Relaxed structures from a DFT study of the gas-phase ligand exchange IrF6 + Zn(C2H5)2 → Ir(C2H5)F5 + Zn(C2H5)F

They can include metastable forms and fragments. Learned potentials proposed many of the starting structures.

The products' complex (4 C, 6 F, 10 H, 1 Ir and 1 Zn atoms, quartet), relaxed in ωB97X-D3(BJ):
22
pbc="F F F"
Ir -0.003 1.696 -0.457
F 0.702 3.425 -0.278
F -1.408 1.719 1.241
F -1.358 2.295 -1.535
F 1.256 0.993 0.692
F -3.511 -1.1 1.23
F -0.815 -0.105 -0.542
Zn -2.071 -0.055 1.12
C 1.287 1.474 -2.016
H 2.227 1.912 -1.648
H 0.874 2.144 -2.786
C 1.425 0.04 -2.481
H 0.471 -0.367 -2.847
H 1.793 -0.612 -1.674
H 2.154 -0.002 -3.307
C -0.603 -1.152 2.549
H 0.168 -0.371 2.525
H -1.3 -1.131 3.396
C -0.377 -2.438 1.832
H 0.148 -2.291 0.875
H -1.32 -2.978 1.655
H 0.262 -3.097 2.455

The reactants' complex (4 C, 6 F, 10 H, 1 Ir and 1 Zn atoms, quartet), relaxed in ωB97X-D3(BJ):
22
pbc="F F F"
Ir -2.275 -1.385 1.674
F -1.448 -2.956 2.126
F -0.618 -0.447 2.179
F -1.34 -1.466 -0.055
F -3.077 -1.242 3.345
F -3.801 -2.271 1.091
F -2.95 0.246 1.143
Zn 0.425 -0.453 0.391
C 2.284 -0.764 -0.174
H 2.251 -1.619 -0.87
H 2.832 -1.106 0.72
C 2.98 0.437 -0.817
H 2.446 0.792 -1.714
H 3.055 1.289 -0.121
H 4.008 0.189 -1.132
C -0.313 1.6 -0.318
H 0.644 2.131 -0.254
H -0.991 1.725 0.537
C -0.905 1.354 -1.666
H -0.157 0.995 -2.391
H -1.305 2.307 -2.067
H -1.744 0.644 -1.626

An intermediate (4 C, 6 F, 10 H, 1 Ir and 1 Zn atoms, quartet), relaxed in ωB97X-D3(BJ):
22
pbc="F F F"
Ir 1.001 -0.138 2.825
F 2.385 -1.085 3.622
F 1.923 1.448 2.933
F 1.685 -0.277 0.971
F 0.277 0.081 4.519
F 0.028 -1.664 2.533
F -0.404 0.86 1.86
Zn 0.409 0.946 -0.019
C -0.03 -2.84 -0.391
H -0.633 -3.688 -0.057
H 1.039 -2.85 -0.163
C -0.69 -1.596 -0.871
H -1.054 -0.975 -0.018
H -0.015 -0.993 -1.504
H -1.593 -1.798 -1.47
C 0.196 2.041 -1.615
H 0.97 1.737 -2.339
H 0.425 3.083 -1.338
C -1.202 1.945 -2.242
H -1.28 2.569 -3.148
H -1.451 0.913 -2.541
H -1.988 2.281 -1.548
